Relaxed structures from a DFT study of P on W's site at the 1/2⟨111⟩ 71° mixed dislocation in W (Im-3m)

They can include metastable forms and reference structures, such as a clean host or a free molecule. Learned potentials proposed many of the starting structures, and made any amorphous part.

The defect in the dipole's cell (PW608), relaxed in PBEsol with the first 417 atoms held:
609
Lattice="37.532 0 -0.4553 1.2473 31.2353 0.4388 0 0 8.1959" pbc="T T T"
W 36.922 8.81 -0.157
W 33.022 10.916 -0.154
W 36.726 13.341 -0.213
W 25.342 1.913 -0.13
W 33.29 2.059 -0.055
W 29.279 4.149 -0.1
W 21.42 4.219 -0.142
W 37.208 4.397 -0.07
W 25.363 6.362 -0.116
W 33.159 6.452 -0.11
W 17.566 6.561 -0.118
W 29.231 8.595 -0.12
W 21.526 8.669 -0.101
W 25.385 10.83 -0.106
W 17.797 11.057 -0.054
W 21.614 13.177 -0.065
W 37.399 0.061 0.01
W 13.908 8.953 -0.039
W 6.756 9.249 0.12
W 10.371 11.446 0.058
W 6.653 13.708 0.131
W 2.994 11.273 0.212
W 22.564 31.059 0.244
W 3.523 6.744 0.343
W 3.838 2.419 0.469
W 7.911 0.322 0.568
W 7.907 4.784 0.565
W 15.943 0.062 0.672
W 20.04 2.066 0.737
W 11.978 2.424 0.666
W 35.546 11.012 0.735
W 27.98 1.911 0.811
W 24.043 4.155 0.781
W 31.907 4.207 0.823
W 16.131 4.413 0.751
W 27.957 6.356 0.797
W 20.171 6.474 0.792
W 35.771 6.537 0.798
W 12.288 6.76 0.789
W 24.091 8.611 0.802
W 31.803 8.641 0.783
W 16.423 8.842 0.838
W 27.934 10.818 0.79
W 20.313 10.959 0.836
W 35.968 2.169 0.872
W 12.826 11.303 0.92
W 16.62 13.393 0.892
W 16.709 17.959 0.935
W 9.076 9.259 1.008
W 9.16 13.718 0.997
W 12.926 15.843 0.955
W 9.161 18.182 1.005
W 5.337 20.39 1.029
W 12.977 20.359 0.983
W 16.852 22.491 0.982
W 9.16 22.655 1.008
W 13.052 24.835 1.013
W 5.264 24.85 1.003
W 17.036 26.93 1.043
W 9.16 27.111 1.008
W 5.193 29.272 0.968
W 13.122 29.267 1.047
W 5.451 11.428 1.072
W 1.678 13.475 1.123
W 5.385 15.907 1.051
W 1.912 8.925 1.174
W 2.36 4.516 1.311
W 6.277 6.861 1.318
W 2.561 0.18 1.399
W 6.558 2.53 1.437
W 37.383 29.07 1.386
W 10.575 0.283 1.526
W 14.682 2.297 1.61
W 10.719 4.663 1.593
W 22.698 1.971 1.667
W 30.627 1.967 1.747
W 26.66 4.128 1.707
W 18.784 4.309 1.671
W 34.549 4.293 1.742
W 22.768 6.404 1.702
W 30.556 6.389 1.712
W 14.949 6.658 1.708
W 26.66 8.584 1.707
W 18.968 8.748 1.732
W 34.368 8.715 1.682
W 30.483 10.849 1.685
W 22.843 10.88 1.731
W 11.452 9.096 1.848
W 15.3 11.17 1.795
W 19.111 13.28 1.779
W 15.421 15.735 1.838
W 7.911 11.514 1.931
W 11.654 13.638 1.864
W 7.902 15.95 1.929
W 11.69 18.141 1.892
W 15.507 20.279 1.878
W 7.886 20.421 1.924
W 4.017 22.598 1.932
W 11.729 22.629 1.912
W 15.649 24.765 1.923
W 7.863 24.883 1.917
W 3.912 27.032 1.891
W 11.777 27.084 1.933
W 7.839 29.327 1.903
W 4.376 9.074 2.019
W 4.16 13.613 1.998
W 4.102 18.114 1.963
W 15.78 29.173 1.978
W 19.877 31.177 2.043
W 0.517 11.131 2.072
W 0.861 6.637 2.158
W 35.952 31.177 2.249
W 5.245 0.282 2.342
W 1.129 2.289 2.257
W 5.096 4.655 2.27
W 9.261 2.533 2.429
W 13.256 0.18 2.469
W 17.369 2.176 2.541
W 9.531 6.867 2.54
W 36.726 13.341 2.519
W 25.342 1.913 2.602
W 29.279 4.149 2.632
W 21.42 4.219 2.59
W 13.451 4.529 2.555
W 25.363 6.362 2.616
W 33.159 6.452 2.622
W 17.566 6.561 2.614
W 29.231 8.595 2.612
W 21.526 8.669 2.631
W 36.922 8.81 2.575
W 25.385 10.83 2.626
W 33.022 10.916 2.578
W 37.399 0.061 2.742
W 33.29 2.059 2.677
W 37.208 4.397 2.662
W 13.908 8.953 2.693
W 17.797 11.057 2.678
W 21.614 13.177 2.667
W 14.137 13.515 2.74
W 17.91 15.619 2.723
W 10.371 11.446 2.79
W 10.42 15.925 2.807
W 14.206 18.062 2.78
W 6.628 18.173 2.849
W 18.023 20.182 2.768
W 10.435 20.409 2.82
W 6.588 22.644 2.835
W 14.294 22.57 2.815
W 18.254 24.677 2.832
W 2.66 24.786 2.824
W 10.456 24.877 2.831
W 6.541 27.09 2.815
W 2.529 29.18 2.769
W 10.478 29.326 2.844
W 6.756 9.249 2.852
W 2.994 11.273 2.944
W 6.653 13.708 2.863
W 2.88 15.809 2.904
W 2.798 20.323 2.869
W 14.401 27.02 2.856
W 18.451 29.062 2.905
W 22.564 31.059 2.976
W 3.523 6.744 3.075
W 3.838 2.419 3.201
W 7.911 0.322 3.3
W 7.907 4.784 3.297
W 15.943 0.062 3.404
W 11.978 2.424 3.398
W 27.98 1.911 3.543
W 20.04 2.066 3.469
W 24.043 4.155 3.513
W 16.131 4.413 3.483
W 27.957 6.356 3.529
W 20.171 6.474 3.524
W 35.771 6.537 3.53
W 12.288 6.76 3.521
W 24.091 8.611 3.534
W 31.803 8.641 3.515
W 27.934 10.818 3.522
W 35.546 11.012 3.467
W 35.968 2.169 3.604
W 31.907 4.207 3.555
W 16.423 8.842 3.57
W 20.313 10.959 3.568
W 16.62 13.393 3.624
W 9.076 9.259 3.741
W 12.826 11.303 3.652
W 9.16 13.718 3.729
W 12.926 15.843 3.687
W 16.709 17.959 3.667
W 9.161 18.182 3.737
W 12.977 20.359 3.715
W 16.852 22.491 3.714
W 9.16 22.655 3.74
W 13.052 24.835 3.745
W 5.264 24.85 3.735
W 9.16 27.111 3.74
W 5.193 29.272 3.7
W 5.451 11.428 3.804
W 5.385 15.907 3.783
W 5.337 20.39 3.761
W 17.036 26.93 3.775
W 13.122 29.267 3.779
W 1.912 8.925 3.906
W 1.678 13.475 3.855
W 2.36 4.516 4.043
W 6.277 6.861 4.05
W 2.561 0.18 4.131
W 37.383 29.07 4.118
W 6.558 2.53 4.169
W 10.576 0.283 4.258
W 14.682 2.297 4.342
W 10.719 4.663 4.325
W 22.698 1.971 4.399
W 26.66 4.128 4.439
W 18.784 4.309 4.403
W 22.768 6.404 4.434
W 30.556 6.389 4.444
W 14.949 6.658 4.44
W 26.66 8.584 4.439
W 34.368 8.715 4.414
W 30.483 10.849 4.417
W 30.627 1.967 4.479
W 34.549 4.293 4.474
W 18.968 8.748 4.464
W 22.843 10.88 4.463
W 15.3 11.17 4.526
W 19.111 13.28 4.511
W 11.452 9.096 4.58
W 11.655 13.638 4.596
W 15.421 15.735 4.57
W 11.69 18.141 4.624
W 15.507 20.279 4.61
W 11.729 22.629 4.644
W 7.863 24.883 4.649
W 3.912 27.032 4.623
W 7.839 29.327 4.635
W 7.911 11.514 4.663
W 4.16 13.613 4.73
W 7.902 15.95 4.661
W 4.102 18.114 4.695
W 7.886 20.421 4.656
W 4.017 22.598 4.664
W 15.649 24.765 4.655
W 11.777 27.084 4.665
W 15.78 29.173 4.71
W 4.376 9.074 4.751
W 0.517 11.131 4.804
W 19.877 31.177 4.775
W 0.861 6.637 4.89
W 1.129 2.289 4.989
W 5.096 4.655 5.002
W 35.952 31.177 4.981
W 5.245 0.282 5.074
W 13.256 0.18 5.201
W 9.261 2.533 5.161
W 25.342 1.913 5.334
W 17.369 2.176 5.273
W 21.42 4.219 5.322
W 13.451 4.529 5.287
W 25.363 6.362 5.348
W 17.566 6.561 5.346
W 9.53 6.866 5.272
W 29.231 8.595 5.344
W 36.922 8.81 5.307
W 33.022 10.916 5.31
W 36.726 13.341 5.251
W 33.29 2.059 5.409
W 29.279 4.149 5.364
W 37.207 4.397 5.394
W 33.159 6.452 5.354
W 21.526 8.669 5.363
W 13.908 8.953 5.425
W 25.385 10.83 5.358
W 17.797 11.057 5.41
W 21.614 13.177 5.399
W 37.399 0.061 5.474
W 10.371 11.446 5.522
W 14.137 13.515 5.472
W 17.91 15.619 5.455
W 10.42 15.925 5.539
W 14.206 18.062 5.511
W 18.023 20.182 5.5
W 14.294 22.57 5.547
W 6.541 27.09 5.547
W 2.529 29.18 5.501
W 6.756 9.249 5.584
W 6.653 13.708 5.595
W 2.88 15.809 5.636
W 6.628 18.173 5.581
W 2.798 20.323 5.601
W 10.435 20.409 5.552
W 6.588 22.644 5.567
W 18.254 24.677 5.564
W 2.66 24.786 5.556
W 10.456 24.877 5.563
W 14.401 27.02 5.588
W 18.451 29.062 5.637
W 10.478 29.326 5.576
W 2.994 11.273 5.676
W 22.564 31.059 5.708
W 3.523 6.744 5.807
W 3.838 2.419 5.933
W 7.911 0.322 6.032
W 7.907 4.784 6.029
W 15.943 0.062 6.136
W 11.978 2.424 6.13
W 20.04 2.066 6.201
W 24.043 4.155 6.245
W 16.131 4.413 6.215
W 31.803 8.641 6.246
W 35.546 11.012 6.199
W 27.98 1.911 6.275
W 35.968 2.169 6.336
W 31.907 4.207 6.287
W 27.957 6.356 6.261
W 20.171 6.474 6.256
W 35.771 6.537 6.262
W 12.288 6.76 6.253
W 24.091 8.611 6.266
W 16.423 8.842 6.302
W 27.934 10.818 6.254
W 20.313 10.959 6.3
W 12.826 11.303 6.384
W 16.62 13.393 6.356
W 12.926 15.843 6.419
W 16.709 17.959 6.399
W 12.977 20.359 6.447
W 16.852 22.491 6.446
W 5.193 29.272 6.432
W 9.076 9.26 6.472
W 5.451 11.428 6.536
W 9.16 13.718 6.46
W 5.385 15.907 6.515
W 9.161 18.182 6.469
W 5.337 20.39 6.493
W 9.16 22.655 6.472
W 13.052 24.835 6.477
W 5.264 24.85 6.467
W 17.036 26.93 6.507
W 9.16 27.111 6.472
W 13.122 29.267 6.511
W 1.912 8.925 6.638
W 1.678 13.475 6.587
W 2.36 4.516 6.775
W 6.277 6.861 6.782
W 2.561 0.18 6.863
W 6.558 2.53 6.901
W 37.383 29.07 6.85
W 10.575 0.283 6.99
W 22.698 1.971 7.132
W 14.682 2.297 7.074
W 18.784 4.309 7.135
W 10.719 4.663 7.057
W 34.368 8.715 7.146
W 30.483 10.849 7.149
W 30.627 1.967 7.211
W 26.66 4.128 7.171
W 34.549 4.293 7.206
W 22.768 6.404 7.166
W 30.556 6.389 7.176
W 14.949 6.658 7.172
W 26.66 8.584 7.171
W 18.968 8.748 7.196
W 22.843 10.88 7.195
W 19.111 13.28 7.243
W 11.452 9.096 7.312
W 15.3 11.17 7.259
W 11.654 13.638 7.328
W 15.421 15.735 7.302
W 15.507 20.279 7.342
W 7.911 11.514 7.395
W 7.902 15.95 7.393
W 4.102 18.114 7.427
W 11.69 18.141 7.356
W 7.886 20.421 7.388
W 4.017 22.598 7.396
W 11.729 22.629 7.376
W 15.649 24.765 7.387
W 7.863 24.883 7.381
W 3.912 27.032 7.355
W 11.777 27.084 7.397
W 15.78 29.173 7.442
W 7.839 29.327 7.367
W 4.376 9.074 7.483
W 0.517 11.131 7.536
W 4.16 13.613 7.462
W 19.877 31.177 7.507
W 0.861 6.637 7.622
W 1.129 2.289 7.721
W 5.096 4.655 7.734
W 35.952 31.177 7.713
W 5.245 0.282 7.806
W 13.256 0.18 7.933
W 9.261 2.532 7.893
W 17.369 2.176 8.005
W 13.451 4.529 8.019
W 9.531 6.866 8.004
W 14.137 13.515 8.204
W 17.91 15.619 8.187
W 14.206 18.062 8.244
W 18.023 20.182 8.232
W 2.529 29.18 8.234
W 10.42 15.925 8.271
W 6.628 18.173 8.313
W 2.798 20.323 8.333
W 10.435 20.409 8.284
W 6.588 22.644 8.299
W 14.294 22.57 8.279
W 18.254 24.677 8.296
W 2.66 24.786 8.288
W 10.456 24.877 8.295
W 14.401 27.02 8.32
W 6.541 27.09 8.279
W 10.478 29.326 8.308
W 2.88 15.809 8.368
W 18.451 29.062 8.369
W 29.191 13.066 -0.135
W 26.231 24.382 0.165
W 22.365 26.713 0.159
W 26.557 28.703 0.282
W 30.688 26.551 0.436
W 30.571 30.952 0.37
W 34.682 28.944 0.454
W 35.296 20.112 0.642
W 34.942 24.6 0.553
W 35.433 15.554 0.689
W 31.664 17.62 0.719
W 31.354 22.169 0.663
W 24.129 13.1 0.822
W 31.718 13.124 0.751
W 27.918 15.29 0.786
W 27.934 19.738 0.777
W 20.402 15.508 0.876
W 24.176 17.617 0.851
W 20.531 20.076 0.921
W 24.416 22.16 0.872
W 1.449 22.524 1.032
W 20.873 24.58 1.005
W 1.268 26.944 0.972
W 1.59 18.02 1.079
W 25.087 26.585 1.122
W 21.136 28.944 1.104
W 25.245 30.957 1.188
W 29.255 28.7 1.273
W 33.253 31.053 1.314
W 29.474 24.321 1.382
W 33.438 26.711 1.396
W 37.803 20.23 1.523
W 33.881 22.315 1.531
W 37.574 24.701 1.46
W 34.23 13.221 1.635
W 37.921 15.686 1.569
W 34.143 17.764 1.59
W 26.658 13.059 1.71
W 30.436 15.329 1.663
W 26.669 17.534 1.716
W 30.376 19.788 1.654
W 26.802 22.003 1.707
W 22.897 15.404 1.759
W 19.205 17.85 1.822
W 23.012 19.951 1.795
W 19.405 22.397 1.878
W 23.525 24.481 1.925
W 19.688 26.825 1.963
W 23.841 28.818 2.049
W 27.902 26.441 2.14
W 27.908 30.914 2.144
W 31.968 28.807 2.241
W 36.135 26.84 2.328
W 36.42 22.429 2.415
W 32.271 24.475 2.353
W 32.941 15.428 2.541
W 36.626 17.899 2.473
W 32.83 19.964 2.501
W 29.191 13.066 2.597
W 25.4 15.319 2.641
W 29.168 17.52 2.585
W 29.093 21.954 2.622
W 21.692 17.733 2.707
W 25.468 19.811 2.655
W 21.931 22.291 2.757
W 26.28 24.37 2.896
W 22.366 26.712 2.891
W 26.558 28.703 3.016
W 30.571 30.953 3.102
W 30.698 26.557 3.164
W 34.683 28.944 3.185
W 34.946 24.599 3.284
W 35.433 15.555 3.42
W 31.659 17.625 3.448
W 35.3 20.11 3.374
W 31.458 22.146 3.422
W 31.718 13.124 3.482
W 27.917 15.292 3.517
W 27.917 19.716 3.513
W 24.13 13.102 3.554
W 20.402 15.508 3.608
W 24.177 17.614 3.584
W 24.408 22.155 3.603
W 20.53 20.076 3.653
W 20.873 24.58 3.739
W 1.267 26.944 3.703
W 1.59 18.019 3.81
W 1.447 22.525 3.764
W 21.136 28.944 3.836
W 25.098 26.576 3.852
W 25.245 30.957 3.92
W 29.257 28.699 4.004
W 33.253 31.053 4.047
W 29.522 24.36 4.118
W 33.438 26.711 4.127
W 37.574 24.701 4.192
W 37.92 15.685 4.302
W 34.138 17.763 4.324
W 37.805 20.229 4.256
W 33.898 22.311 4.273
W 26.658 13.058 4.442
W 34.23 13.221 4.368
W 30.438 15.331 4.397
W 30.38 19.793 4.38
W 26.78 21.981 4.448
W 22.896 15.402 4.492
W 26.665 17.53 4.454
W 23.013 19.952 4.529
W 19.205 17.85 4.554
W 19.408 22.397 4.611
W 23.531 24.48 4.654
W 19.689 26.826 4.695
W 23.84 28.817 4.779
W 27.903 26.446 4.881
W 27.909 30.914 4.877
W 31.967 28.806 4.973
W 36.422 22.43 5.149
W 32.282 24.485 5.092
W 36.136 26.84 5.059
W 36.626 17.898 5.204
W 32.83 19.957 5.237
W 29.191 13.067 5.329
W 32.941 15.428 5.273
W 29.168 17.523 5.316
W 29.091 21.968 5.336
W 25.402 15.321 5.373
W 21.691 17.735 5.438
W 25.468 19.814 5.397
W 21.943 22.294 5.493
W 26.298 24.368 5.633
W 22.367 26.712 5.622
W 26.557 28.706 5.745
W 30.572 30.951 5.834
W 30.692 26.55 5.908
W 34.681 28.944 5.918
W 34.944 24.601 6.018
W 35.3 20.109 6.108
W 31.443 22.152 6.139
W 31.718 13.124 6.215
W 35.432 15.555 6.153
W 31.658 17.631 6.188
W 27.923 19.713 6.235
W 24.13 13.101 6.287
W 27.918 15.289 6.251
W 20.402 15.509 6.341
W 24.172 17.615 6.317
W 20.533 20.077 6.385
W 24.438 22.166 6.351
W 1.267 26.944 6.436
W 1.59 18.019 6.543
W 1.449 22.525 6.497
W 20.873 24.58 6.47
W 25.094 26.581 6.577
W 21.137 28.944 6.567
W 29.253 28.692 6.737
W 25.245 30.956 6.652
W 33.254 31.054 6.779
W 29.463 24.287 6.881
W 37.575 24.701 6.924
W 33.44 26.712 6.862
W 37.92 15.686 7.033
W 37.803 20.229 6.988
W 33.893 22.313 7.007
W 34.23 13.22 7.099
W 30.436 15.331 7.127
W 34.14 17.765 7.057
W 30.356 19.829 7.119
W 26.658 13.059 7.174
W 22.897 15.403 7.224
W 26.663 17.526 7.185
W 26.903 22.027 7.21
W 19.205 17.85 7.286
W 23.018 19.956 7.26
W 19.406 22.397 7.342
W 23.53 24.481 7.384
W 19.688 26.826 7.426
W 23.84 28.817 7.511
W 27.891 26.441 7.612
W 27.909 30.914 7.608
W 31.965 28.804 7.705
W 32.262 24.482 7.824
W 36.134 26.839 7.792
W 36.625 17.9 7.937
W 36.42 22.43 7.88
W 32.94 15.43 8.004
W 29.17 17.532 8.047
W 32.811 19.974 7.968
W 25.402 15.322 8.107
W 25.48 19.822 8.118
W 21.692 17.736 8.17
P 29.084 21.956 8.154
W 21.937 22.293 8.221
